Relaxed structures from a DFT study of these cases:
- the reaction O-[C4H12NSi]* + Hf(NEtMe)4 → O-Hf(NEtMe)3* + [C4H12NSi]NEtMe (Hf(NEtMe)4 = tetrakis(ethylmethylamido)hafnium) at a full inhibitor layer of bis(dimethylamino)dimethylsilane (bound by SiMe2(NMe2)2 + H* → SiC4H12N* + C2H7N; 2.1 per nm²) on amorphous SiO2 with 4.1 OH per nm²
- the reaction O-H* + Hf(NEtMe)4 → O-Hf(NEtMe)3* + HNEtMe (Hf(NEtMe)4 = tetrakis(ethylmethylamido)hafnium) at a full inhibitor layer of bis(dimethylamino)dimethylsilane (bound by SiMe2(NMe2)2 + H* → SiC4H12N* + C2H7N; 2.1 per nm²), less one molecule per cell, on amorphous SiO2 with 4.1 OH per nm²
- tetrakis(ethylmethylamido)hafnium adsorbed on a full inhibitor layer of bis(dimethylamino)dimethylsilane (bound by SiMe2(NMe2)2 + H* → SiC4H12N* + C2H7N; 2.1 per nm²), less one molecule per cell, on amorphous SiO2 with 4.1 OH per nm²
- the reaction O-[C4H12NSi]* + Hf(NEtMe)4 → O-Hf(NEtMe)3* + [C4H12NSi]NEtMe (Hf(NEtMe)4 = tetrakis(ethylmethylamido)hafnium) at a full inhibitor layer of bis(dimethylamino)dimethylsilane (bound by SiMe2(NMe2)2 + H* → SiC4H12N* + C2H7N; 2.1 per nm²), less one molecule per cell, on amorphous SiO2 with 4.1 OH per nm²
- the reaction O-H* + Hf(NEtMe)4 → O-Hf(NEtMe)3* + HNEtMe (Hf(NEtMe)4 = tetrakis(ethylmethylamido)hafnium) at a full inhibitor layer of bis(dimethylamino)dimethylsilane (bound by SiMe2(NMe2)2 + H* → SiC4H12N* + C2H7N; 2.1 per nm²) on amorphous SiO2 with 4.1 OH per nm²
- tetrakis(ethylmethylamido)hafnium adsorbed on a full inhibitor layer of bis(dimethylamino)dimethylsilane (bound by SiMe2(NMe2)2 + H* → SiC4H12N* + C2H7N; 2.1 per nm²) on amorphous SiO2 with 4.1 OH per nm²

They can include metastable forms and reference structures, such as a clean host or a free molecule. Learned potentials proposed many of the starting structures, and made any amorphous part.

A slab (C17H57HfN5O60Si31), relaxed in r2SCAN+rVV10 with the first 34 atoms held:
171
Lattice="12.0481 0 0 -0.1842 12.0409 0 0 0 32.5" pbc="T T F"
H 6.495 8.504 6
H 1.397 2.37 6.221
H 5.891 4.253 6.189
H 11.44 11.547 6.236
O 0.269 11.591 6.618
O 0.771 2.226 6.933
O 8.161 3.645 7.092
H 10.633 4.226 7.212
Si 6.606 3.958 7.436
Si 6.571 8.685 7.449
Si 0.771 0.764 7.654
O 7.192 10.182 7.744
H 2.94 4.14 7.884
Si 9.444 3.98 8.027
O 5.941 2.668 8.148
O 7.549 7.546 8.092
O 5.076 8.57 8.086
O 2.237 0.405 8.21
O 6.488 5.182 8.481
O 9.145 0.083 8.704
O 11.695 0.874 8.784
O 9.067 5.368 8.81
O 3.884 10.753 8.875
O 9.703 2.679 8.951
Si 7.654 6.183 8.968
Si 7.948 10.878 9.001
Si 3.326 0.06 9.347
Si 10.2 1.178 9.301
Si 4.285 9.267 9.312
O 8.806 9.659 9.647
O 2.968 8.441 9.835
O 6.863 11.426 10.101
O 5.329 9.28 10.562
O 2.308 11.819 10.685
Si 3.018 4.299 9.333
O 3.022 5.894 9.469
O 4.476 1.163 9.664
Si 5.369 2.515 9.665
O 4.387 3.745 9.992
O 1.809 3.605 10.163
O 7.318 6.461 10.522
Si 2.85 7.024 10.58
O 6.564 2.647 10.773
O 10.347 1.07 10.9
Si 9.182 9.488 11.223
O 1.409 6.789 11.288
O 10.659 10.039 11.487
O 11.754 3.23 11.572
O 4.13 7.04 11.59
Si 1.321 3.312 11.684
O 9.008 7.975 11.743
Si 7.086 11.497 11.705
Si 10.502 2.291 11.95
O 9.09 3.148 11.857
Si 4.971 8.405 11.921
O 7.971 0.863 11.999
Si 7.614 2.425 11.988
Si 7.668 7.088 11.965
Si 2.007 0.296 12.134
O 8.141 10.353 12.109
O 2.004 1.93 12.223
O 0.306 11.858 12.325
O 6.405 7.963 12.52
O 1.695 4.58 12.655
O 5.834 11.392 12.722
Si 1.158 6.122 12.752
Si 11.434 10.621 12.779
O 3.998 9.267 12.875
O 7.963 5.954 13.055
O 0.327 9.388 13.238
O 11.691 6.148 13.336
O 2.727 11.611 13.267
O 10.776 1.767 13.439
O 7.076 2.773 13.474
H 9.362 3.869 13.573
H 5.043 5.599 13.651
O 1.929 7.176 13.741
O 10.395 11.208 13.893
Si 3.364 10.287 13.965
Si 1.142 8.5 14.32
H 5.048 4.018 14.421
Si 5.922 11.354 14.382
Si 10.281 0.669 14.53
O 9.35 4.226 14.471
Si 8.578 5.653 14.527
H 7.976 10.455 14.457
C 4.814 5.072 14.581
O 8.691 0.936 14.694
H 3.738 5.158 14.739
Si 7.378 1.883 14.834
Si 11.291 6.521 14.9
O 9.693 6.769 14.933
O 2.283 9.491 14.888
O 7.106 10.369 14.859
O 4.542 10.749 14.947
O 6.17 0.815 14.956
O 0.017 7.913 15.324
H 6.002 8.163 15.308
O 7.433 5.574 15.647
O 11 0.807 15.942
O 11.788 5.371 15.89
Si 5.797 5.796 15.979
H 7.557 3.724 16.1
O 7.371 2.776 16.164
H 2.617 6.228 16.17
C 5.579 7.625 16.16
H 4.523 7.892 16.242
H 8.875 9.076 16.188
H 1.65 3.085 16.314
H 4.118 3.564 16.654
H 10.545 9.241 16.715
H 1.578 0.298 16.859
H 0.134 2.796 17.149
H 6.084 8.003 17.052
C 9.509 9.246 17.07
C 1.072 3.355 17.202
Si 0.68 5.172 17.242
C 2.171 6.275 17.165
H 2.134 10.76 17.152
H 1.897 7.317 17.349
N 5.485 4.953 17.433
H 7.148 10.275 17.369
C 4.695 3.748 17.56
H 9.588 7.143 17.559
C 1.595 11.589 17.63
H 5.325 2.868 17.742
N 9.217 10.551 17.65
Hf 10.63 11.99 17.746
H 10.163 4.457 17.944
H 2.95 5.993 17.876
C 9.309 8.083 18.036
H 8.642 2.086 18.142
H 1.623 3.023 18.085
C 7.844 10.674 18.116
N 0.35 11.132 18.232
H 8.265 8.005 18.345
H 7.584 11.721 18.278
H 2.456 0.01 18.359
H 3.987 3.838 18.395
H 6.88 6.127 18.481
H 0.872 9.112 18.457
C 6.276 5.228 18.615
N 11.782 5.628 18.598
H 6.963 4.397 18.84
C 10.577 4.869 18.868
H 9.92 8.205 18.933
C 0.506 9.955 19.068
H 7.671 10.143 19.061
C 8.911 1.903 19.186
N 10.091 1.066 19.28
H 9.808 5.51 19.319
H 11.563 9.657 19.43
H 5.637 5.377 19.496
H 10.769 4.034 19.552
H 1.188 6.794 19.563
H 8.045 1.428 19.673
H 9.044 2.884 19.658
C 0.276 6.244 19.79
H 2.462 10.338 19.941
H 11.602 6.954 20.215
C 1.437 10.147 20.261
H 0.506 5.505 20.574
H 10.948 11.921 20.641
C 10.473 0.757 20.651
H 0.044 2.175 20.841
H 1.446 9.251 20.885
H 1.112 10.991 20.875
H 9.576 0.462 21.22
C 11.187 1.889 21.382
H 10.551 2.771 21.474
H 11.471 1.578 22.39

A molecule (C7H20N2Si), relaxed in r2SCAN+rVV10:
30
C7H20N2Si
Si -0.259 -0.497 -0.547
C -0.566 -0.484 -2.393
H -0.431 -1.498 -2.78
H -1.578 -0.168 -2.657
H 0.138 0.163 -2.922
C -1.501 -1.643 0.257
H -2.506 -1.237 0.112
H -1.335 -1.734 1.333
H -1.493 -2.648 -0.17
C 2.485 -0.297 -0.481
N 1.313 -1.066 -0.117
C 1.631 -2.439 0.204
H 2.206 0.738 -0.686
H 3.217 -0.294 0.337
H 2.991 -0.702 -1.371
H 2.357 -2.485 1.026
H 2.074 -2.977 -0.649
H 0.741 -2.981 0.517
C -1.274 1.679 2.285
C -0.051 1.435 1.404
N -0.359 1.128 0.015
C -0.935 2.233 -0.72
H -1.849 2.541 1.943
H -1.933 0.809 2.28
H -0.97 1.874 3.316
H 0.532 0.603 1.81
H 0.601 2.32 1.438
H -0.315 3.132 -0.605
H -0.983 2.001 -1.783
H -1.95 2.493 -0.393

A slab (C20H66HfN6O60Si31), relaxed in r2SCAN+rVV10 with the first 34 atoms held:
184
Lattice="12.0481 0 0 -0.1842 12.0409 0 0 0 30" pbc="T T F"
H 6.495 8.504 6
H 1.397 2.37 6.221
H 5.891 4.253 6.189
H 11.44 11.547 6.236
O 0.269 11.591 6.618
O 0.771 2.226 6.933
O 8.161 3.645 7.092
H 10.633 4.226 7.212
Si 6.606 3.958 7.436
Si 6.571 8.685 7.449
Si 0.771 0.764 7.654
O 7.192 10.182 7.744
H 2.94 4.14 7.884
Si 9.444 3.98 8.027
O 5.941 2.668 8.148
O 7.549 7.546 8.092
O 5.076 8.57 8.086
O 2.237 0.405 8.21
O 6.488 5.182 8.481
O 9.145 0.083 8.704
O 11.695 0.874 8.784
O 9.067 5.368 8.81
O 3.884 10.753 8.875
O 9.703 2.679 8.951
Si 7.654 6.183 8.968
Si 7.948 10.878 9.001
Si 3.326 0.06 9.346
Si 10.2 1.178 9.301
Si 4.285 9.267 9.312
O 8.806 9.659 9.647
O 2.968 8.441 9.835
O 6.863 11.426 10.101
O 5.329 9.28 10.562
O 2.308 11.819 10.685
Si 3.022 4.296 9.33
O 3.016 5.891 9.466
O 4.472 1.164 9.661
Si 5.366 2.513 9.663
O 4.391 3.747 9.991
O 1.814 3.585 10.145
O 7.322 6.453 10.526
Si 2.848 7.023 10.576
O 6.559 2.62 10.77
O 10.34 1.079 10.9
Si 9.189 9.486 11.223
O 1.4 6.791 11.275
O 11.739 3.261 11.529
O 10.656 10.045 11.526
O 4.13 7.032 11.584
Si 1.309 3.309 11.662
O 9.012 7.972 11.734
Si 7.088 11.488 11.706
O 9.062 3.163 11.829
Si 10.484 2.328 11.918
Si 4.968 8.399 11.917
O 7.959 0.855 12.046
Si 7.6 2.421 11.994
Si 7.669 7.091 11.967
Si 2.004 0.283 12.141
O 8.145 10.348 12.107
O 1.963 1.92 12.217
O 0.321 11.811 12.376
O 6.406 7.969 12.514
O 1.703 4.577 12.627
Si 1.167 6.121 12.741
O 5.838 11.338 12.716
Si 11.394 10.624 12.846
O 3.983 9.258 12.861
O 7.975 5.983 13.081
O 2.755 11.619 13.264
O 10.759 1.827 13.408
O 11.711 6.111 13.355
O 0.198 9.356 13.38
O 7.063 2.797 13.469
H 9.303 3.873 13.599
O 1.933 7.186 13.717
O 10.34 11.276 13.913
Si 3.368 10.28 13.958
Si 1.132 8.471 14.366
H 7.992 10.396 14.424
Si 5.948 11.32 14.373
Si 10.307 0.752 14.541
O 9.282 4.223 14.499
Si 8.577 5.685 14.555
O 8.748 1.097 14.835
O 6.211 0.789 14.903
Si 7.35 1.936 14.853
Si 11.317 6.447 14.927
O 2.273 9.496 14.873
O 7.143 10.358 14.877
O 4.564 10.712 14.939
O 9.732 6.765 14.96
H 1.488 2.814 15.104
H 4.619 6.231 15.091
H 5.273 7.871 15.121
H 2.547 4.199 15.393
O 0.109 7.771 15.417
O 7.443 5.652 15.687
O 11.228 0.859 15.839
C 4.974 7.027 15.751
C 1.909 3.458 15.881
O 11.694 5.215 15.87
O 7.142 2.859 16.148
H 7.263 3.818 16.058
H 11.321 1.734 16.331
H 4.14 7.361 16.37
H 2.553 2.841 16.513
H 7.681 8.612 16.61
Si 6.445 6.495 16.749
H 4.618 1.464 16.826
Si 0.557 4.272 16.851
H 9.727 4.01 17.02
H 3.423 9.501 17.108
H 4.062 5.021 17.258
H 1.501 11.07 17.287
H 3.829 11.91 17.269
N 11.531 3.016 17.448
C 7.438 7.912 17.412
H 6.309 12.03 17.485
C 4.497 0.767 17.655
H 4.998 3.578 17.689
C 10.165 3.403 17.811
H 1.804 6.151 17.847
H 0.444 8.821 17.758
H 9.546 2.508 17.924
H 8.377 7.59 17.867
H 11.343 10.147 17.875
C 4.782 4.617 17.969
N 5.983 5.428 17.999
H 2.645 8.257 18.118
C 3.22 9.196 18.142
H 1.099 1.899 18.234
C 1.186 5.337 18.237
H 6.867 8.461 18.166
C 5.855 0.447 18.259
C 0.191 9.715 18.329
C 1.331 10.729 18.323
H 3.828 1.227 18.393
H 6.361 1.389 18.535
C 0.081 2.188 18.504
H 11.547 1.27 18.624
H 4.19 8.941 18.596
H 7.261 3.907 18.736
H 10.131 3.962 18.756
H 0.357 5.792 18.786
H 1.795 4.774 18.947
N 2.563 10.241 18.904
H 1.027 11.613 18.892
H 4.308 4.608 18.959
C 6.948 4.935 18.966
H 7.838 5.567 18.982
H 7.534 10.806 19.126
H -0.046 9.409 19.351
N 5.597 11.615 19.418
H 0.108 2.707 19.471
C 6.925 11.295 19.903
H 6.517 4.938 19.974
H 7.655 0.159 20.216
H 5.18 7.114 20.203
Hf 3.867 10.946 20.28
H 4.635 1.923 20.505
H 2.991 2.573 20.672
H 2.931 8.04 20.745
H 6.879 10.618 20.759
C 3.733 1.889 21.12
N 3.221 0.536 21.22
H 4.252 5.98 21.196
C 4.736 6.961 21.19
H 1.018 10.711 21.26
C 3.721 8.059 21.504
N 4.281 9.4 21.547
H 1.269 1.162 21.665
H 5.541 6.933 21.928
C 2.049 0.495 22.074
H 3.988 2.302 22.108
C 1.295 11.137 22.23
H 3.23 7.833 22.466
C 5.075 9.656 22.732
H 2.021 10.466 22.696
H 6.006 9.073 22.764
H 5.363 10.713 22.779
H 0.399 11.153 22.853
H 2.291 0.902 23.071
H 4.514 9.433 23.653

A slab (C20H66HfN6O60Si31), relaxed in r2SCAN+rVV10 with the first 34 atoms held:
184
Lattice="12.0481 0 0 -0.1842 12.0409 0 0 0 30" pbc="T T F"
H 6.495 8.504 6
H 1.397 2.37 6.221
H 5.891 4.253 6.189
H 11.44 11.547 6.236
O 0.269 11.591 6.618
O 0.771 2.226 6.933
O 8.161 3.645 7.092
H 10.633 4.226 7.212
Si 6.606 3.958 7.436
Si 6.571 8.685 7.449
Si 0.771 0.764 7.654
O 7.192 10.182 7.744
H 2.94 4.14 7.884
Si 9.444 3.98 8.027
O 5.941 2.668 8.148
O 7.549 7.546 8.092
O 5.076 8.57 8.086
O 2.237 0.405 8.21
O 6.488 5.182 8.481
O 9.145 0.083 8.704
O 11.695 0.874 8.784
O 9.067 5.368 8.81
O 3.884 10.753 8.875
O 9.703 2.679 8.951
Si 7.654 6.183 8.968
Si 7.948 10.878 9.001
Si 3.326 0.06 9.346
Si 10.2 1.178 9.301
Si 4.285 9.267 9.312
O 8.806 9.659 9.647
O 2.968 8.441 9.835
O 6.863 11.426 10.101
O 5.329 9.28 10.562
O 2.308 11.819 10.685
Si 3.015 4.295 9.331
O 3.002 5.89 9.473
O 4.472 1.165 9.661
Si 5.364 2.516 9.663
O 4.387 3.749 9.99
O 1.809 3.58 10.145
O 7.32 6.456 10.525
Si 2.843 7.025 10.58
O 6.558 2.634 10.769
O 10.342 1.078 10.899
Si 9.186 9.487 11.224
O 1.4 6.803 11.289
O 11.742 3.255 11.544
O 10.657 10.036 11.524
O 4.13 7.033 11.582
Si 1.312 3.307 11.666
O 9.006 7.974 11.739
Si 7.085 11.497 11.704
O 9.066 3.161 11.844
Si 10.487 2.32 11.926
Si 4.966 8.401 11.918
O 7.965 0.862 12.021
Si 7.598 2.425 11.993
Si 7.665 7.089 11.968
Si 2.007 0.281 12.143
O 8.141 10.353 12.107
O 1.972 1.918 12.217
O 0.319 11.815 12.362
O 6.401 7.965 12.518
O 1.705 4.58 12.624
Si 1.164 6.121 12.75
O 5.832 11.372 12.715
Si 11.411 10.614 12.834
O 3.985 9.256 12.866
O 7.963 5.971 13.074
O 2.746 11.607 13.27
O 10.767 1.803 13.411
O 11.705 6.114 13.357
O 0.237 9.358 13.355
O 7.047 2.784 13.469
H 9.307 3.868 13.583
O 1.931 7.176 13.737
H 4.927 5.719 13.903
O 10.364 11.252 13.915
Si 3.369 10.273 13.969
H 7.98 10.391 14.33
Si 1.134 8.471 14.374
Si 5.942 11.336 14.373
Si 10.287 0.722 14.528
O 9.295 4.215 14.485
Si 8.565 5.667 14.55
O 8.715 1.039 14.754
Si 7.346 1.912 14.845
H 4.781 4.183 14.756
O 7.161 10.388 14.836
O 6.179 0.798 14.942
H 0.912 2.663 14.853
C 4.7 5.266 14.872
Si 11.302 6.456 14.927
O 2.285 9.481 14.889
O 4.568 10.714 14.939
O 9.711 6.752 14.961
H 3.663 5.519 15.104
H 2.32 3.681 15.177
O 0.078 7.795 15.405
H 6.061 8.262 15.403
C 1.527 3.095 15.645
O 7.429 5.611 15.677
O 11.131 0.861 15.874
O 11.697 5.241 15.88
H 7.463 3.752 16.111
H 1.997 2.266 16.18
O 7.229 2.815 16.162
Si 5.85 5.933 16.165
C 5.729 7.771 16.319
H 11.112 1.738 16.368
H 4.698 8.081 16.513
Si 0.469 4.129 16.758
H 2.991 11.929 16.77
H 4.169 3.745 17.033
H 0.83 11.098 17.033
H 9.661 4.333 17.115
H 6.345 8.169 17.129
H 8.625 0.51 17.433
H 7.458 10.313 17.442
N 11.307 3.073 17.47
H 1.372 9.479 17.499
H 6.162 11.486 17.464
H 2.216 5.657 17.594
H 4.486 0.541 17.74
N 5.624 5.129 17.656
C 3.434 0.23 17.78
C 10.035 3.665 17.889
C 4.836 3.933 17.874
C 0.886 10.388 17.86
H 2.847 1.143 17.984
H 9.293 2.877 18.045
H 5.471 3.047 18.006
C 1.431 5.049 18.054
H -0.14 10.142 18.145
C 6.98 11.078 18.069
H 0.738 1.761 18.208
C 8.166 0.153 18.358
C 11.835 2.194 18.52
H 0.778 5.723 18.615
H 7.115 6.297 18.575
H 11.142 1.366 18.694
H 7.671 0.997 18.844
H 4.222 4.045 18.776
H 10.135 4.233 18.824
H 1.914 4.375 18.765
C 6.519 5.402 18.763
N 3.047 11.265 18.799
H 7.211 4.564 18.933
H 3.24 8.425 18.92
H 8.785 11.845 19.012
C 1.648 10.961 19.052
H 3.77 6.766 19.203
H 4.954 8.062 19.186
H 7.655 8.738 19.172
N 6.423 10.459 19.263
H 1.125 11.869 19.403
H 11.988 2.725 19.469
C 3.936 7.804 19.494
H 5.958 5.563 19.694
C 7.345 9.524 19.881
H 1.603 10.246 19.881
H 3.118 2.085 19.974
Hf 4.583 10.808 20.075
H 8.263 10.006 20.243
H 6.878 9.033 20.74
H 6.144 2.212 21.035
C 3.256 2.262 21.043
C 3.747 7.996 20.99
N 4.974 0.438 21.21
H 3.983 3.067 21.165
H 7.043 0.709 21.256
H 2.72 7.702 21.269
N 4.004 9.361 21.406
C 6.133 1.236 21.544
H 2.308 2.602 21.466
H 4.413 7.302 21.533
H 2.938 0.218 21.609
C 3.725 0.978 21.724
H 6.183 1.434 22.626
H 3.815 1.151 22.81
C 3.811 9.522 22.832
H 2.778 9.285 23.131
H 4.026 10.547 23.136
H 4.471 8.855 23.408

A slab (C8H34N2O60Si31), relaxed in r2SCAN+rVV10 with the first 34 atoms held:
135
Lattice="12.0481 0 0 -0.1842 12.0409 0 0 0 27.5" pbc="T T F"
H 6.495 8.504 6
H 1.397 2.37 6.221
H 5.891 4.253 6.189
H 11.44 11.547 6.235
O 0.269 11.591 6.618
O 0.771 2.226 6.933
O 8.161 3.645 7.092
H 10.633 4.226 7.212
Si 6.606 3.958 7.436
Si 6.571 8.685 7.449
Si 0.771 0.764 7.654
O 7.192 10.182 7.743
H 2.94 4.14 7.884
Si 9.444 3.98 8.027
O 5.941 2.668 8.148
O 7.549 7.546 8.092
O 5.076 8.57 8.086
O 2.237 0.405 8.21
O 6.488 5.182 8.481
O 9.145 0.083 8.704
O 11.695 0.874 8.784
O 9.067 5.368 8.81
O 3.884 10.753 8.875
O 9.703 2.679 8.951
Si 7.654 6.183 8.968
Si 7.948 10.878 9
Si 3.326 0.06 9.347
Si 10.2 1.178 9.301
Si 4.285 9.267 9.312
O 8.806 9.659 9.647
O 2.968 8.441 9.835
O 6.863 11.426 10.101
O 5.329 9.28 10.562
O 2.308 11.819 10.685
Si 3.023 4.295 9.33
O 3.016 5.889 9.471
O 4.472 1.163 9.661
Si 5.367 2.512 9.663
O 4.392 3.746 9.992
O 1.815 3.583 10.146
O 7.315 6.456 10.522
Si 2.85 7.024 10.578
O 6.557 2.618 10.775
O 10.341 1.078 10.899
Si 9.188 9.484 11.222
O 1.403 6.796 11.278
O 11.739 3.261 11.53
O 10.657 10.035 11.523
O 4.129 7.036 11.588
Si 1.308 3.308 11.662
O 9.011 7.97 11.733
Si 7.089 11.489 11.708
O 9.061 3.161 11.835
Si 10.484 2.326 11.917
Si 4.968 8.402 11.92
O 7.971 0.852 12.036
Si 7.599 2.415 11.998
Si 7.665 7.092 11.962
Si 2.003 0.281 12.141
O 8.143 10.344 12.109
O 1.962 1.918 12.22
O 0.317 11.812 12.365
O 6.406 7.97 12.516
O 1.7 4.578 12.626
Si 1.167 6.122 12.74
O 5.845 11.357 12.73
Si 11.403 10.617 12.837
O 3.99 9.262 12.87
O 7.973 5.973 13.063
O 11.708 6.12 13.346
O 2.745 11.611 13.267
O 10.763 1.819 13.403
O 0.221 9.357 13.367
O 7.06 2.774 13.476
H 9.301 3.865 13.575
O 1.934 7.178 13.727
O 10.349 11.262 13.908
Si 3.367 10.279 13.969
Si 1.137 8.47 14.369
H 7.972 10.359 14.404
Si 5.947 11.321 14.389
Si 10.312 0.738 14.531
O 9.299 4.221 14.474
Si 8.582 5.675 14.533
O 8.752 1.075 14.823
Si 7.36 1.921 14.864
Si 11.312 6.457 14.916
O 9.724 6.764 14.947
O 2.279 9.488 14.888
O 7.133 10.34 14.879
O 4.558 10.724 14.949
O 6.22 0.779 14.954
H 1.481 2.819 15.071
H 5.445 7.964 15.15
H 4.582 6.427 15.195
H 2.527 4.217 15.332
O 0.096 7.784 15.411
O 7.44 5.633 15.657
O 11.232 0.853 15.829
C 1.909 3.471 15.838
C 5.072 7.181 15.815
O 11.688 5.224 15.86
H 7.292 3.818 16.041
O 7.195 2.859 16.154
H 11.323 1.733 16.304
H 2.574 2.866 16.456
H 4.323 7.637 16.467
H 7.861 8.542 16.658
Si 0.564 4.277 16.823
Si 6.515 6.502 16.761
H 9.743 4.026 17.027
H 4.12 5.038 17.147
N 11.546 3.02 17.426
C 7.617 7.826 17.446
H 5.039 3.581 17.566
C 10.186 3.409 17.806
H 1.824 6.151 17.821
H 8.558 7.431 17.833
H 9.564 2.516 17.915
C 4.809 4.61 17.874
N 6.006 5.423 17.982
H 1.113 1.878 18.169
C 1.201 5.341 18.207
H 7.118 8.374 18.248
C 0.103 2.171 18.46
H 11.563 1.258 18.575
H 7.252 3.881 18.734
H 10.162 3.957 18.759
H 4.292 4.568 18.841
H 0.371 5.799 18.753
H 1.801 4.774 18.921
C 6.933 4.905 18.972
H 7.822 5.535 19.034
H 0.15 2.677 19.434
H 6.466 4.889 19.964

A slab (C8H34N2O60Si31), relaxed in r2SCAN+rVV10 with the first 34 atoms held:
135
Lattice="12.0481 0 0 -0.1842 12.0409 0 0 0 27.5" pbc="T T F"
H 6.495 8.504 6
H 1.397 2.37 6.221
H 5.891 4.253 6.189
H 11.44 11.547 6.235
O 0.269 11.591 6.618
O 0.771 2.226 6.933
O 8.161 3.645 7.092
H 10.633 4.226 7.212
Si 6.606 3.958 7.436
Si 6.571 8.685 7.449
Si 0.771 0.764 7.654
O 7.192 10.182 7.743
H 2.94 4.14 7.884
Si 9.444 3.98 8.027
O 5.941 2.668 8.148
O 7.549 7.546 8.092
O 5.076 8.57 8.086
O 2.237 0.405 8.21
O 6.488 5.182 8.481
O 9.145 0.083 8.704
O 11.695 0.874 8.784
O 9.067 5.368 8.81
O 3.884 10.753 8.875
O 9.703 2.679 8.951
Si 7.654 6.183 8.968
Si 7.948 10.878 9
Si 3.326 0.06 9.347
Si 10.2 1.178 9.301
Si 4.285 9.267 9.312
O 8.806 9.659 9.647
O 2.968 8.441 9.835
O 6.863 11.426 10.101
O 5.329 9.28 10.562
O 2.308 11.819 10.685
Si 3.018 4.295 9.33
O 3.01 5.89 9.471
O 4.473 1.164 9.662
Si 5.365 2.515 9.663
O 4.388 3.748 9.991
O 1.811 3.581 10.144
O 7.318 6.455 10.525
Si 2.847 7.024 10.578
O 6.558 2.634 10.772
O 10.342 1.076 10.899
Si 9.186 9.486 11.224
O 1.401 6.801 11.282
O 11.742 3.254 11.54
O 10.658 10.032 11.522
O 4.13 7.036 11.585
Si 1.312 3.306 11.663
O 9.008 7.972 11.736
Si 7.086 11.493 11.707
O 9.069 3.16 11.838
Si 10.489 2.318 11.923
Si 4.967 8.403 11.92
O 7.964 0.86 12.022
Si 7.601 2.424 11.992
Si 7.667 7.09 11.965
Si 2.004 0.28 12.141
O 8.143 10.351 12.109
O 1.97 1.917 12.217
O 0.315 11.814 12.357
O 6.403 7.964 12.517
O 1.703 4.579 12.623
Si 1.164 6.121 12.742
O 5.839 11.365 12.725
Si 11.412 10.611 12.832
O 3.992 9.257 12.877
O 7.968 5.972 13.07
O 11.703 6.119 13.345
O 2.738 11.603 13.268
O 10.769 1.803 13.409
O 0.239 9.355 13.352
O 7.063 2.787 13.472
H 9.306 3.863 13.572
O 1.933 7.172 13.732
H 5.029 5.607 13.778
O 10.368 11.248 13.915
Si 3.365 10.276 13.973
Si 1.136 8.466 14.37
H 7.983 10.42 14.423
Si 5.936 11.344 14.386
Si 10.297 0.72 14.527
O 9.31 4.215 14.472
Si 8.573 5.662 14.543
H 4.813 4.107 14.676
C 4.743 5.194 14.75
O 8.725 1.027 14.758
Si 7.363 1.911 14.845
O 6.184 0.81 14.938
H 0.985 2.636 14.88
H 3.699 5.471 14.915
Si 11.308 6.448 14.919
O 2.282 9.479 14.893
O 7.139 10.392 14.883
O 4.553 10.737 14.946
O 9.718 6.743 14.967
H 2.364 3.706 15.149
H 5.99 8.218 15.262
O 0.083 7.786 15.402
C 1.597 3.113 15.648
O 7.432 5.602 15.667
O 11.156 0.856 15.864
O 11.713 5.221 15.855
H 7.485 3.756 16.101
Si 5.825 5.905 16.076
H 2.1 2.317 16.202
O 7.263 2.816 16.162
C 5.658 7.741 16.186
H 11.169 1.732 16.356
H 4.616 8.023 16.355
Si 0.518 4.144 16.744
H 4.171 3.692 16.931
H 6.255 8.177 16.989
H 9.707 4.26 17.099
N 11.39 3.057 17.466
N 5.542 5.144 17.579
H 2.243 5.706 17.585
C 4.814 3.908 17.784
H 5.487 3.054 17.921
C 10.094 3.603 17.874
H 9.377 2.79 18.016
C 1.445 5.108 18.033
H 0.859 1.792 18.216
C 11.939 2.193 18.518
H 6.93 6.407 18.53
H 0.769 5.793 18.552
H 11.27 1.345 18.686
H 4.178 3.991 18.673
C 6.379 5.483 18.714
H 10.163 4.168 18.814
H 1.906 4.459 18.779
H 7.112 4.691 18.925
H 0.014 2.729 19.468
H 5.775 5.626 19.618
